Relaxed structures: amorphous SiO2/HfO2 with an oxide layer of 50% Nd and 50% Sr

Each slab has the added oxide between SiO2 below and HfO2 above. Learned potentials melted, quenched and relaxed it. DFT then relaxed only its middle, for up to 12 steps.

A slab (Hf24Nd4O106Si24Sr4), relaxed in r2SCAN:
162
Lattice="10.5 0 0 0 10.5 0 0 0 29" pbc="T T F"
O 8.34 2.939 5.033
O 9.342 5.638 5.272
O 2.795 9.296 5.463
O 4.373 0.968 5.621
O 0.444 3.66 5.631
O 0.24 7.899 5.596
Si 9.357 4.074 5.719
O 2.63 5.498 5.737
O 7.881 7.636 5.993
O 5.598 9.187 6.043
Si 9.432 7.019 6.14
O 2.979 3.093 6.238
O 5.832 3.13 6.161
Si 4.148 9.952 6.168
O 5.072 6.774 6.33
Si 1.552 8.604 6.336
Si 7.42 2.819 6.441
Si 1.805 4.212 6.363
Si 4.413 2.364 6.469
Si 6.339 7.835 6.607
Si 3.541 6.37 6.785
O 8.438 3.956 7.117
O 2.469 7.542 7.2
O 0.802 9.751 7.199
O 7.462 1.465 7.374
O 9.897 6.681 7.68
O 1.189 4.68 7.819
O 3.784 10.035 7.761
O 4.423 2.023 8.057
O 3.766 5.393 8.06
O 6.7 7.83 8.185
Si 0.62 0.262 8.438
O 9.77 1.144 8.425
O 1.883 1.278 8.439
Si 3.447 0.871 8.622
Si 0.252 5.694 8.68
Si 8.202 1.289 8.829
Si 4.433 4.933 9.457
O 9.847 4.713 9.58
O 8.011 10.353 9.612
O 5.662 3.994 9.726
Si 6.168 7.448 9.733
O 1.025 6.675 9.776
O 0.866 10.083 9.919
O 4.854 6.473 9.976
O 3.688 1.127 10.217
O 3.119 4.052 10.161
O 8.025 2.097 10.288
O 7.451 6.679 10.319
O 5.834 8.75 10.683
Si 3.121 2.555 10.862
Si 8.31 0.547 11.079
O 1.5 2.058 11.117
Si 0.915 0.491 11.268
Nd 9.921 3.584 11.428
Si 0.624 6.777 11.363
O 9.838 0.747 11.566
O 9.631 7.37 11.571
Si 8.15 6.719 11.781
Sr 6.371 3.369 11.89
O 0.739 5.322 12.073
O 7.32 10.425 12.12
O 3.89 2.781 12.232
O 1.676 7.718 12.218
Si 6.317 9.086 12.23
O 8.233 5.196 12.333
O 1.703 10.327 12.498
O 7.239 7.785 12.652
Sr 2.932 5.034 13.037
O 8.455 2.444 13.065
O 5.285 9.547 13.339
Si 1.458 8.89 13.375
Sr 3.649 1.087 13.94
O 0.031 8.889 14.039
O 6.055 1.915 14.096
O 1.332 3.553 14.277
Si 7.706 1.831 14.384
O 2.629 8.936 14.491
Sr 9.495 4.634 14.594
O 8.048 0.397 15.026
O 3.948 3.498 14.983
O 2.56 5.998 15.269
O 8.525 6.7 15.259
O 7.708 3.084 15.489
O 5.199 7.626 15.737
Nd 5.989 9.83 15.711
Hf 5.649 3.075 15.915
Hf 2.179 4.191 15.912
Nd 9.636 8.699 16.108
Hf 2.962 7.799 16.2
Hf 6.905 6.709 16.369
O 4.827 1.289 16.475
O 5.724 4.985 16.522
O 0.304 4.502 16.654
O 7.5 8.563 16.89
O 1.169 7.949 17.169
O 3.781 9.347 17.276
O 3.092 3.672 17.796
O 8.554 6.091 17.965
O 3.51 6.689 18.01
O 9.193 0.127 18.102
O 8.636 2.851 18.245
O 5.73 3.052 18.169
Hf 9.816 4.578 18.337
O 6.016 6.716 18.328
O 5.994 10.089 18.297
Hf 4.853 1.245 18.537
Hf 4.758 5.011 18.462
Si 9.594 1.549 18.742
Hf 4.833 8.35 18.709
O 0.538 2.271 18.817
O 0.938 4.977 19.408
Nd 1.7 7.178 19.48
Hf 2.215 3.289 19.645
Hf 7.56 6.655 19.727
Hf 7.615 9.986 19.658
Hf 7.222 3.155 19.792
O 6.357 1.333 19.943
O 3.442 1.636 19.881
O 6.235 4.889 19.895
O 3.562 4.761 20.126
O 8.899 8.311 20.065
O 6.408 8.398 20.066
O 8.886 1.359 20.208
O 8.751 4.784 20.178
O 3.548 8.364 20.151
O 2.36 3.123 21.812
O 7.611 3.122 21.803
O 2.361 6.622 21.814
O 7.612 6.622 21.803
O 2.36 10.124 21.814
O 7.61 10.123 21.803
O 4.885 3.118 22.008
O 10.138 3.119 22.003
O 4.886 6.617 22.006
O 10.139 6.62 22.001
O 4.885 10.118 22.008
O 10.137 10.118 22.004
Hf 3.772 1.369 22.3
Hf 9.025 1.369 22.288
Hf 3.772 4.868 22.299
Hf 9.024 4.869 22.288
Hf 3.774 8.368 22.298
Hf 9.025 8.368 22.287
Hf 1.107 3.118 23.396
Hf 6.362 3.117 23.39
Hf 1.107 6.618 23.395
Hf 6.361 6.617 23.389
Hf 1.108 10.117 23.396
Hf 6.362 10.117 23.39
O 2.402 1.371 23.772
O 5.215 1.367 23.821
O 7.655 1.371 23.76
O 10.461 1.368 23.816
O 2.402 4.868 23.771
O 5.214 4.868 23.821
O 7.654 4.87 23.758
O 10.46 4.869 23.817
O 2.402 8.37 23.77
O 5.214 8.367 23.821
O 7.654 8.37 23.757
O 10.46 8.367 23.818

A slab (Hf24Nd4O106Si24Sr4), relaxed in r2SCAN:
162
Lattice="10.5 0 0 0 10.5 0 0 0 29" pbc="T T F"
O 6.88 1.986 5.118
O 9.453 3.037 5.108
O 0.9 5.006 5.212
O 8.8 5.603 5.332
O 7.811 8.13 5.353
O 8.746 0.333 5.491
O 3.539 5.602 5.509
O 6.226 5.941 5.612
Si 8.409 1.913 5.694
Si 9.922 4.499 5.728
O 1.839 7.519 5.722
O 4.389 0.881 5.771
O 4.967 3.49 5.817
Si 5.539 1.998 6.041
Si 2.026 5.938 5.975
Si 7.684 6.596 5.955
O 10.185 8.838 6.041
O 2.057 10.131 6.023
Si 4.941 5.082 6.128
Si 8.664 9.329 6.101
Si 1.22 8.806 6.465
Si 3.386 0.126 6.812
O 8.416 2.32 7.265
O 10.035 4.465 7.357
O 3.985 9.291 7.498
O 5.978 1.661 7.587
O 1.813 5.718 7.576
O 7.998 6.759 7.569
O 8.048 9.364 7.622
O 4.933 5.23 7.731
O 3.024 1.074 8.055
O 1.264 8.725 8.086
O 1.68 3.224 8.154
Si 0.859 4.606 8.271
O 5.887 7.891 8.28
Si 7.259 2.281 8.38
Si 7.469 8.053 8.421
Si 4.512 8.521 8.799
Si 2.803 2.377 8.961
O 6.737 3.715 8.955
Si 5.266 4.4 9.053
O 4.144 3.237 9.281
O 3.239 7.678 9.332
O 7.81 1.394 9.627
Si 1.773 8.396 9.565
O 0.45 4.901 9.787
O 7.947 8.028 9.955
O 4.829 9.532 10.024
O 5.215 5.499 10.224
O 10.418 1.148 10.311
O 0.852 7.393 10.414
O 1.825 9.771 10.43
O 2.402 1.848 10.465
Si 8.867 1.122 10.864
Si 1.318 0.707 10.978
O 2.641 5.575 10.997
Si 1.042 5.87 10.966
Si 4.165 5.903 11.39
Si 7.948 8.691 11.444
O 8.767 10.075 11.401
Si 4.909 9.069 11.578
O 4.356 7.493 11.777
O 6.472 9.077 11.922
O 8.696 2.195 12.02
O 0.321 5.572 12.338
O 1.379 0.777 12.601
O 4.504 4.922 12.612
O 8.462 7.647 12.573
O 4.169 9.992 12.622
Sr 3.976 1.933 12.725
Nd 9.661 3.857 13.199
O 7.646 5.13 13.379
Si 7.763 6.743 13.769
O 1.292 3.085 13.872
Si 1.343 1.491 14.142
O 6.208 7.048 14.072
Hf 5.649 4.809 14.261
Sr 4.005 8.075 14.275
O 5.179 2.923 14.612
O 2.792 1.171 14.822
O 0.075 0.981 15.007
O 8.755 6.887 15.071
O 4.133 5.578 15.434
O 9.719 4.165 15.622
O 1.907 7.918 15.629
Sr 10.213 9.074 15.777
Sr 1.581 5.455 15.894
O 6.704 5.125 15.971
Nd 3.963 2.326 16.5
O 4.598 8.079 16.614
Hf 8.57 5.488 16.663
Nd 10.012 2.313 16.93
Hf 5.289 6.151 17.063
O 1.974 3.252 17.33
Hf 2.794 8.502 17.311
O 10.175 6.497 17.514
O 1.538 10.057 17.476
O 9.105 0.023 17.553
O 4.977 4.128 17.737
O 7.241 6.801 17.714
O 8.164 3.713 17.911
O 6.037 0.095 18.142
O 2.483 6.692 18.119
O 10.459 3.54 18.939
O 3.876 1.876 19.03
Hf 7.807 10.342 19.038
O 5.078 6.692 19.072
Hf 1.902 3.46 19.348
O 3.611 8.986 19.328
O 8.888 8.459 19.442
Nd 0.403 10.374 19.385
Hf 10.349 6.868 19.478
Hf 5.161 3.487 19.604
Hf 7.089 6.962 19.634
Hf 4.778 0.068 19.654
O 8.847 1.449 19.72
Hf 8.692 3.538 19.802
O 8.817 5.677 19.897
Hf 3.252 6.748 19.931
O 3.551 4.667 19.953
O 1.415 1.727 20.208
O 6.227 1.735 20.223
O 6.542 4.907 20.211
O 1.26 5.44 20.173
O 1.185 8.319 20.157
O 6.425 8.904 20.179
O 5.006 3.427 21.824
O 10.255 3.422 21.816
O 5.006 6.927 21.823
O 10.254 6.926 21.816
O 5.007 10.43 21.824
O 10.256 10.427 21.82
O 2.286 3.429 22.011
O 7.535 3.429 22.018
O 2.286 6.927 22.016
O 7.535 6.93 22.023
O 2.287 10.426 22.015
O 7.537 10.432 22.018
Hf 1.172 1.677 22.297
Hf 6.421 1.68 22.307
Hf 1.173 5.175 22.298
Hf 6.423 5.179 22.308
Hf 1.173 8.677 22.299
Hf 6.424 8.681 22.306
Hf 3.757 3.427 23.407
Hf 9.011 3.427 23.405
Hf 3.76 6.926 23.408
Hf 9.013 6.927 23.407
Hf 3.759 10.427 23.407
Hf 9.011 10.429 23.407
O 2.614 1.679 23.823
O 5.057 1.677 23.784
O 7.866 1.68 23.832
O 10.309 1.678 23.776
O 2.614 5.177 23.828
O 5.058 5.178 23.782
O 7.868 5.178 23.834
O 10.309 5.175 23.773
O 2.615 8.678 23.829
O 5.057 8.677 23.779
O 7.867 8.683 23.833
O 10.309 8.672 23.776

A slab (Hf24Nd4O106Si24Sr4), relaxed in r2SCAN:
162
Lattice="10.5 0 0 0 10.5 0 0 0 30" pbc="T T F"
O 8.882 0.385 5.306
O 0.942 1.291 5.399
O 3.593 0.827 5.533
O 0.524 9.231 5.529
O 6.196 0.616 5.618
O 0.556 6.672 5.76
Si 10.387 0.167 5.886
O 2.601 3.229 6.041
Si 2.325 1.642 6.142
O 7.774 2.646 6.099
Si 7.65 1.052 6.152
O 9.667 4.363 6.257
O 2.803 8.039 6.265
O 5.389 7.23 6.448
Si 1.197 8.036 6.381
Si 4.857 0.524 6.517
O 7.023 5.058 6.522
Si 0.125 5.529 6.827
Si 8.195 3.984 6.878
O 4.294 5.002 6.853
Si 5.708 5.776 7.11
Si 4.173 8.086 7.125
O 4.696 9.592 7.218
Si 2.924 4.26 7.256
O 10.269 0.291 7.496
O 1.544 5.079 7.487
O 7.701 0.554 7.704
O 2.305 1.253 7.745
O 4.858 1.587 7.774
O 9.619 6.216 7.921
O 0.794 8.129 7.979
O 8.791 8.791 8.4
Si 8.999 10.402 8.406
O 8.339 3.732 8.475
O 3.883 7.493 8.619
Si 3.509 1.893 8.652
O 3.242 3.494 8.661
O 5.988 5.991 8.697
Si 9.894 7.629 8.657
Si 5.033 6.929 9.647
O 9.32 0.348 9.904
Si 8.958 3.594 9.995
O 3.566 1.268 10.082
O 10.482 3.227 10.157
O 9.963 7.396 10.28
O 5.789 8.187 10.351
O 8.626 5.039 10.748
O 4.313 5.99 10.738
O 6.862 0.102 10.789
O 8.042 2.465 10.806
Si 8.263 0.887 11.085
Sr 0.87 9.72 11.252
Si 9.347 6.309 11.432
Si 5.902 9.436 11.406
Si 3.652 0.96 11.68
O 4.393 10.002 11.723
O 2.366 7.32 12.012
O 2.134 0.954 12.147
Sr 1.223 3.214 12.096
Si 3.595 6.208 12.188
O 4.485 2.171 12.342
O 0.188 5.837 12.291
O 9.092 0.377 12.371
O 8.344 6.996 12.462
O 2.81 4.889 12.719
O 6.508 9.035 12.821
Si 1.14 6.962 13.06
O 0.381 8.372 13.225
O 4.64 6.69 13.279
Sr 6.719 5.139 13.613
Nd 8.68 9.011 13.659
Si 5.117 2.374 13.841
O 6.702 2.571 13.872
O 4.564 3.786 14.458
O 1.624 6.485 14.535
O 4.666 1.052 14.708
Nd 5.231 8.567 14.684
Hf 2.849 4.71 14.893
O 1.602 3.249 14.988
O 3.211 9.255 15.241
O 6.116 6.623 15.445
O 7.287 9.504 15.465
O 8.231 5.198 15.681
O 9.706 9.175 15.976
O 1.506 0.636 16.072
Sr 6.803 1.515 16.116
Nd 1.375 8.42 16.128
O 9.118 2.727 16.322
Hf 3.527 0.455 16.36
Hf 0.642 2.247 16.645
Si 9.131 4.321 16.669
O 3.043 5.399 16.742
Si 8.281 9.301 16.743
O 0.21 4.619 16.88
Hf 6.851 6.143 17.123
O 5.189 9.987 17.057
O 4.574 2.127 17.203
O 8.054 7.89 17.6
O 8.031 0.087 17.711
O 5.47 7.485 18.029
O 2.756 9.67 17.97
O 1.856 2.913 18.094
O 5.673 4.746 18.067
O 8.402 4.724 18.101
O 1.227 7.151 18.099
Hf 1.686 5.244 18.178
O 10.359 1.273 18.442
Hf 4.649 9.403 18.866
Hf 4.856 2.757 19
Hf 4.767 6.128 19.285
O 4.356 0.849 19.556
Hf 8.489 0.965 19.551
O 3.42 4.53 19.564
Hf 8.152 8.056 19.732
Nd 1.192 9.082 19.651
O 6.727 2.329 19.761
Hf 0.897 2.42 19.827
O 0.575 4.519 19.796
O 3.523 7.788 19.782
O 9.392 9.614 19.845
O 9.553 6.705 19.95
Hf 9.101 4.79 19.985
O 6.593 9.455 20.019
O 6.771 6.29 20.053
O 9.39 2.681 20.19
O 1.856 0.753 20.364
O 4.498 2.688 21.237
O 4.584 6.054 21.332
O 4.444 9.597 21.42
Hf 3.469 0.861 21.605
O 7.994 0.821 21.672
O 7.977 4.429 21.692
O 1.992 2.83 21.766
O 7.921 7.91 21.783
O 1.987 9.249 21.832
Hf 3.446 4.389 21.874
O 2.172 6.099 21.9
Hf 3.571 7.822 21.953
Hf 6.468 2.594 22.124
Hf 6.468 6.098 22.124
Hf 6.468 9.595 22.127
O 5.578 0.845 22.749
O 5.58 4.345 22.742
O 10.053 2.585 22.78
O 10.052 6.091 22.783
O 5.577 7.845 22.751
O 10.052 9.589 22.792
Hf 8.99 0.843 23.497
Hf 8.992 4.343 23.484
Hf 8.99 7.843 23.492
O 2.63 0.841 23.67
Hf 1.304 2.59 23.717
O 2.632 4.345 23.669
Hf 1.305 6.092 23.719
O 2.634 7.843 23.68
Hf 1.305 9.589 23.722
O 7.776 2.593 23.843
O 7.774 6.087 23.839
O 7.773 9.589 23.85
O 0.265 0.843 24.566
O 0.265 4.338 24.557
O 0.264 7.838 24.564

A slab (Hf24Nd4O106Si24Sr4), relaxed in r2SCAN:
162
Lattice="10.5 0 0 0 10.5 0 0 0 29" pbc="T T F"
O 8.595 2.858 5.127
O 0.786 3.398 5.303
O 10.207 0.818 5.391
O 5.875 2.416 5.448
O 2.65 5.409 5.465
O 3.262 2.797 5.601
Si 10.053 2.413 5.729
O 3.583 8.041 5.675
O 1.741 9.798 5.667
O 4.184 0.282 5.887
Si 7.246 3.088 6.028
Si 2.167 3.931 6.006
Si 4.482 1.883 6.132
O 9.866 8.601 6.085
O 5.073 6.066 6.239
Si 0.245 10.005 6.201
O 7.181 4.684 6.31
Si 3.532 6.531 6.279
O 7.477 7.368 6.276
Si 3.209 9.513 6.262
Si 6.567 6.095 6.813
Si 8.673 8.107 7.109
O 10.048 2.59 7.339
O 7.49 2.323 7.437
O 2.063 4.099 7.64
O 4.572 2.184 7.721
O 2.935 6.519 7.799
O 0.291 10.341 7.791
O 3.147 9.309 7.865
O 8.343 9.506 7.904
Si 8.811 2.454 8.359
O 6.499 6.269 8.434
O 8.938 7.068 8.378
Si 2.335 5.307 8.711
Si 9.527 10.202 8.801
O 8.97 1.142 9.277
Si 4.619 1.768 9.265
O 8.948 3.698 9.322
O 4.726 0.16 9.414
Si 7.67 6.817 9.374
Si 3.458 9.639 9.433
O 0.985 5.752 9.524
O 3.187 2.29 9.813
O 3.426 4.984 9.867
O 2.203 10.418 10.125
O 5.861 2.343 10.164
O 9.863 9.41 10.157
O 7.188 8.023 10.304
O 8.018 5.702 10.425
O 3.817 8.422 10.435
Si 2.295 1.386 10.835
Si 8.701 4.341 10.753
Si 0.619 5.884 11.109
O 0.945 1.991 11.351
Si 6.68 2.111 11.547
Si 3.449 5.234 11.468
O 0.011 7.307 11.527
O 7.768 3.364 11.639
O 10.066 4.69 11.561
Si 9.986 8.854 11.684
O 7.516 0.816 11.895
O 4.469 6.405 11.867
Si 7.166 7.861 11.948
O 1.947 5.599 11.977
Si 4.247 8.03 11.984
O 3.386 1.263 12.101
O 3.916 3.934 12.281
O 5.756 8.682 12.328
O 8.49 8.745 12.416
Nd 9.627 1.55 12.698
O 7.199 6.493 12.684
O 0.321 9.785 12.669
O 5.698 2.266 12.875
Si 4.054 2.486 12.979
O 3.236 8.356 13.155
Sr 6.642 4.723 14
Sr 2.487 0.01 14.118
O 8.579 3.065 14.243
Nd 6.588 10.347 14.176
O 8.984 0.29 14.493
O 3.559 2.341 14.453
Nd 10.138 4.737 15.111
Sr 9.84 8.586 15.141
O 4.711 9.699 15.146
O 0.412 2.453 15.239
O 8.446 6.253 15.352
O 5.527 6.276 15.496
Nd 3.681 7.685 15.587
Hf 9.087 1.767 15.85
O 1.482 6.039 15.777
O 7.407 8.881 15.94
O 1.638 9.383 16.008
O 6.99 1.106 16.162
Sr 2.487 2.999 16.526
Hf 7.018 7.007 16.527
O 8.258 3.223 17.075
O 4.794 3.854 17.233
O 9.902 0.549 17.365
O 10.299 4.693 17.361
O 5.406 8.181 17.52
Hf 6.373 10.037 17.524
O 4.848 0.947 17.565
Hf 6.345 2.628 17.684
O 0.053 7.959 17.676
Hf 1.184 6.109 17.781
O 2.913 7.215 17.8
Hf 1.141 9.908 17.832
O 2.083 1.212 18.105
O 8.015 6.44 18.257
O 2.413 4.63 18.506
O 7.925 9.304 18.65
O 7.139 1.131 18.803
Hf 8.878 4.391 18.869
O 6.926 4.022 19.004
Hf 4.263 4.464 19.07
Hf 4.14 8.006 19.129
O 2.653 9.46 19.122
Hf 3.715 0.782 19.176
Hf 9.014 0.796 19.206
Hf 9.175 7.843 19.154
O 4.734 2.579 19.64
O 9.799 2.641 19.55
O 10.301 6.085 19.612
O 5.153 9.75 19.611
O 4.975 6.229 19.663
O 10.324 9.698 19.655
O 3.792 0.901 21.3
O 9.042 0.907 21.294
O 3.788 4.405 21.298
O 9.037 4.407 21.296
O 3.79 7.905 21.301
O 9.04 7.899 21.298
O 1.067 0.9 21.497
O 6.319 0.901 21.487
O 1.065 4.402 21.501
O 6.315 4.402 21.488
O 1.067 7.895 21.499
O 6.317 7.902 21.489
Hf 5.202 2.651 21.779
Hf 10.453 2.651 21.782
Hf 10.451 6.148 21.788
Hf 5.201 6.151 21.778
Hf 10.454 9.649 21.781
Hf 5.201 9.652 21.782
Hf 2.538 0.899 22.886
Hf 7.789 0.901 22.878
Hf 2.539 4.399 22.887
Hf 7.785 4.401 22.879
Hf 2.539 7.898 22.888
Hf 7.786 7.9 22.88
O 9.08 9.654 23.248
O 1.39 2.65 23.312
O 3.832 2.65 23.252
O 6.638 2.651 23.305
O 9.08 2.653 23.251
O 1.392 6.148 23.319
O 3.835 6.151 23.255
O 6.639 6.152 23.304
O 9.08 6.15 23.259
O 1.39 9.647 23.311
O 3.832 9.653 23.258
O 6.64 9.652 23.306

A slab (Hf24Nd4O106Si24Sr4), relaxed in r2SCAN:
162
Lattice="10.5 0 0 0 10.5 0 0 0 29" pbc="T T F"
O 2.804 2.815 5.192
O 8.186 3.61 5.174
O 5.684 2.677 5.34
O 4.209 0.537 5.403
O 9.304 6.249 5.43
O 0.268 4.088 5.513
O 7.726 0.898 5.558
O 0.856 7.983 5.615
Si 4.201 2.12 5.766
Si 7.235 2.443 5.848
Si 9.264 4.665 5.847
O 6.186 9.282 5.836
O 3.549 8.567 5.923
O 8.827 8.846 5.857
Si 1.425 3.113 6.084
Si 9.853 7.605 6.166
Si 4.667 9.713 6.224
Si 7.643 9.903 6.249
O 0.707 1.694 6.478
Si 2.077 8.446 6.599
O 1.689 9.894 7.203
O 4.124 2.274 7.371
O 8.797 4.752 7.402
O 7.365 2.613 7.471
O 1.978 3.761 7.469
Si 0.971 0.713 7.761
O 2.145 7.383 7.831
O 10.065 7.369 7.793
O 4.688 10.034 7.813
O 7.71 10.076 7.86
Si 2.926 2.761 8.338
Si 7.881 3.848 8.388
O 10.11 0.345 8.524
O 6.316 4.55 8.618
O 1.993 1.491 8.768
Si 0.854 7.152 8.796
Si 8.784 10.066 9.101
Si 4.858 9.908 9.411
O 3.794 3.517 9.53
O 0.857 5.824 9.634
Si 5.143 4.495 9.732
O 8.704 8.521 9.692
O 5.123 8.354 9.829
O 0.888 8.451 9.84
O 8.428 3.797 9.881
O 3.505 0.023 10.033
O 5.987 0.347 10.094
O 4.369 5.867 10.096
O 8.447 0.44 10.437
O 7.556 6.253 10.7
Si 4.57 7.282 10.937
Si 7.622 4.647 11.05
Si 8.065 7.806 11.016
O 6.03 4.06 11.088
O 3.055 7.842 11.247
Si 1.639 8.616 11.239
Si 7.081 0.071 11.285
Sr 1.909 4.724 11.302
Si 3.09 0.567 11.51
O 7.071 8.962 11.604
O 1.673 10.213 11.644
O 2.682 2.1 11.908
O 8.416 4.194 12.345
O 9.035 7.523 12.259
O 5.211 7.001 12.356
O 4.267 0.143 12.515
O 0.992 7.941 12.544
O 6.922 0.915 12.629
Nd 5.125 2.272 13.15
Si 10.081 8.186 13.313
O 1.037 4.866 13.518
Nd 0.715 1.13 13.576
O 9.767 9.699 13.722
Si 8.349 3.542 13.878
Sr 4.098 8.627 13.9
O 9.185 2.2 14.118
O 6.79 3.481 14.239
O 2.112 10.145 14.419
O 10.111 7.117 14.521
Si 0.02 5.523 14.573
O 9.031 4.816 14.684
Sr 6.836 6.249 14.932
Sr 7.882 0.158 15.036
O 4.031 2.108 15.096
O 6.557 8.659 15.341
O 1.404 2.085 15.679
Nd 2.808 4.119 15.882
O 4.71 5.473 15.934
Hf 2.895 0.536 15.986
O 0.737 5.393 16.003
O 4.157 9.455 16.096
Hf 5.766 8.85 17.147
O 6.581 0.429 17.372
O 6.797 6.892 17.375
O 1.533 10.406 17.512
O 9.341 0.056 17.661
Nd 0.145 2.07 17.739
O 6.572 3.77 17.73
O 9.266 3.985 17.711
O 9.401 7.383 17.737
O 3.896 0.876 17.757
O 4.058 3.66 17.779
Hf 5.324 5.522 17.907
Hf 10.497 5.616 17.923
O 4.386 7.416 17.907
Hf 5.505 2.061 18.095
O 1.5 4.253 18.124
O 1.404 7.133 18.226
Hf 0.202 8.959 18.273
O 6.913 8.976 19.024
Hf 8.004 0.239 19.203
Hf 7.931 7.228 19.205
Hf 2.792 0.279 19.343
Hf 7.989 3.788 19.283
O 1.677 1.973 19.432
Hf 2.873 3.616 19.413
Hf 3.03 7.54 19.351
O 6.871 1.956 19.527
O 6.804 5.553 19.538
O 9.319 2.06 19.718
O 3.868 5.559 19.668
O 9.446 5.594 19.748
O 1.596 9.136 19.704
O 4.245 2.097 19.842
O 9.369 9.075 19.799
O 4.135 9.213 19.796
O 2.967 0.34 21.442
O 8.218 0.334 21.443
O 2.963 3.829 21.439
O 8.214 3.837 21.442
O 2.969 7.335 21.438
O 8.217 7.333 21.443
O 0.244 0.334 21.64
O 5.496 0.334 21.633
O 0.242 3.835 21.638
O 5.492 3.832 21.636
O 0.244 7.333 21.632
O 5.494 7.335 21.639
Hf 4.377 2.083 21.926
Hf 9.63 2.083 21.926
Hf 4.381 5.583 21.922
Hf 9.628 5.584 21.926
Hf 4.382 9.085 21.924
Hf 9.63 9.083 21.927
Hf 1.716 0.333 23.027
Hf 6.965 0.334 23.026
Hf 1.715 3.832 23.025
Hf 6.963 3.833 23.026
Hf 1.716 7.332 23.021
Hf 6.967 7.333 23.029
O 3.009 2.085 23.402
O 8.257 2.086 23.397
O 3.01 5.583 23.392
O 8.259 5.585 23.401
O 3.01 9.085 23.393
O 8.26 9.083 23.399
O 0.567 2.084 23.453
O 5.816 2.083 23.452
O 0.569 5.586 23.451
O 5.818 5.583 23.451
O 0.569 9.081 23.452
O 5.819 9.087 23.454

A slab (Hf24Nd4O106Si24Sr4), relaxed in r2SCAN:
162
Lattice="10.5 0 0 0 10.5 0 0 0 29" pbc="T T F"
O 7.322 1.73 5.146
O 6.641 9.567 5.226
O 9.236 10.458 5.255
O 7.495 7.1 5.412
O 0.609 8.67 5.371
O 7.77 4.581 5.464
O 1.306 0.767 5.614
Si 7.697 0.242 5.698
O 10.034 6.24 5.677
O 4.83 7.526 5.814
O 2.22 6.694 5.871
Si 0.179 10.134 5.909
Si 6.352 8.117 5.958
O 3.028 2.708 6.085
Si 7.357 3.101 6.053
Si 8.454 5.959 6.054
O 4.219 4.967 6.174
Si 0.727 7.261 6.172
Si 3.73 6.478 6.438
O 5.844 3.1 6.67
Si 1.938 1.7 6.787
Si 4.263 3.494 6.841
O 8.655 2.882 6.981
O 7.672 0.173 7.332
O 6.643 8.289 7.541
O 0.143 10.117 7.539
O 0.671 2.4 7.587
O 8.443 6.073 7.687
O 0.541 7.594 7.772
O 2.887 0.908 7.873
O 3.634 6.554 8.036
Si 9.725 2.888 8.169
Si 7.491 9.409 8.341
O 3.903 3.24 8.433
Si 0.024 8.908 8.62
O 10.012 4.357 8.803
O 8.908 8.834 8.877
Si 3.314 1.855 9.141
Si 8.684 5.253 9.069
O 9.118 1.905 9.312
O 7.609 4.083 9.59
Si 3.653 7.019 9.599
O 6.635 9.837 9.647
O 4.604 1.146 9.803
O 3.308 8.607 9.787
O 0.777 9.22 9.993
O 2.25 2.453 10.143
Si 8.091 2.676 10.324
O 8.863 6.295 10.251
O 2.438 6.183 10.421
O 4.999 6.661 10.4
Si 5.871 0.479 10.525
O 6.836 1.783 10.742
Si 2.212 9.254 10.827
Sr 3.932 4.142 11.222
O 2.53 0.148 11.46
O 9.077 2.92 11.573
Si 9.151 6.412 11.856
Si 1.841 6.618 11.916
O 5.455 10.221 11.868
Nd 0.915 1.8 12.007
O 0.268 6.321 12.03
Nd 6.054 7.969 12.011
O 2.045 8.201 12.062
O 8.36 7.729 12.306
O 8.523 5.171 12.663
O 2.671 2.834 12.916
O 2.744 5.822 12.997
Si 8.969 3.675 13.067
O 5.12 4.752 13.189
Nd 4.058 1.034 13.45
O 7.911 0.246 13.567
O 10.438 3.401 13.586
O 7.765 2.967 13.819
O 4.938 7.277 13.845
O 0.797 0.403 13.861
Si 4.191 5.834 13.918
Sr 9.431 9.094 14.088
Si 7.437 1.452 14.503
O 3.569 9.714 14.642
O 5.826 1.607 14.67
Nd 1.753 3.812 14.964
O 0.674 5.827 15.242
O 3.74 5.255 15.376
Hf 1.88 10.293 15.382
O 2.842 1.732 15.54
Sr 6.175 4.034 15.476
O 0.888 8.506 15.544
O 8.118 5.286 15.804
O 8.017 8.633 15.924
Sr 5.473 8.802 15.95
O 8.074 1.64 15.991
Si 0.914 7.038 16.212
O 1.726 0.272 17.323
O 2.146 6.829 17.256
O 4.564 0.264 17.42
O 2.188 3.714 17.359
O 4.947 6.809 17.408
O 10.193 7.076 17.39
O 4.713 3.494 17.505
O 10.052 3.475 17.481
Hf 8.855 5.249 17.506
Hf 3.194 1.781 17.605
Hf 8.635 8.624 17.735
O 9.541 0.004 17.769
Hf 3.542 5.328 17.751
Hf 8.699 1.914 17.875
O 7.532 3.826 18.147
O 6.788 9.08 18.35
O 7.766 6.746 18.449
O 7.002 1.489 18.903
Hf 5.562 0.01 19.089
Hf 5.891 3.322 19.131
Hf 0.867 3.625 19.093
Hf 5.913 7.184 19.081
Hf 0.708 10.486 19.085
O 1.901 1.827 19.21
Hf 0.967 7.109 19.2
O 2.179 5.351 19.324
O 1.843 8.84 19.251
O 4.939 5.259 19.479
O 10.054 5.28 19.524
O 4.533 1.811 19.572
O 9.89 1.87 19.589
O 9.851 8.671 19.578
O 4.695 8.734 19.659
O 0.6 0.026 21.246
O 5.849 0.026 21.235
O 0.599 3.524 21.242
O 5.847 3.529 21.236
O 0.601 7.029 21.241
O 5.849 7.025 21.234
O 3.322 0.029 21.428
O 8.575 0.026 21.436
O 3.318 3.526 21.427
O 8.573 3.528 21.435
O 3.323 7.027 21.435
O 8.571 7.03 21.43
Hf 4.438 1.778 21.715
Hf 9.69 1.778 21.727
Hf 4.435 5.276 21.717
Hf 9.686 5.28 21.721
Hf 4.438 8.779 21.715
Hf 9.69 8.777 21.726
Hf 1.856 0.026 22.827
Hf 7.102 0.025 22.822
Hf 1.852 3.525 22.825
Hf 7.099 3.526 22.822
Hf 1.852 7.027 22.826
Hf 7.099 7.026 22.82
O 0.557 1.778 23.203
O 3.001 1.777 23.244
O 5.806 1.779 23.189
O 8.247 1.777 23.248
O 0.554 5.281 23.194
O 2.996 5.273 23.246
O 5.802 5.277 23.192
O 8.244 5.279 23.245
O 0.56 8.776 23.201
O 3.002 8.78 23.245
O 5.806 8.778 23.189
O 8.248 8.775 23.248
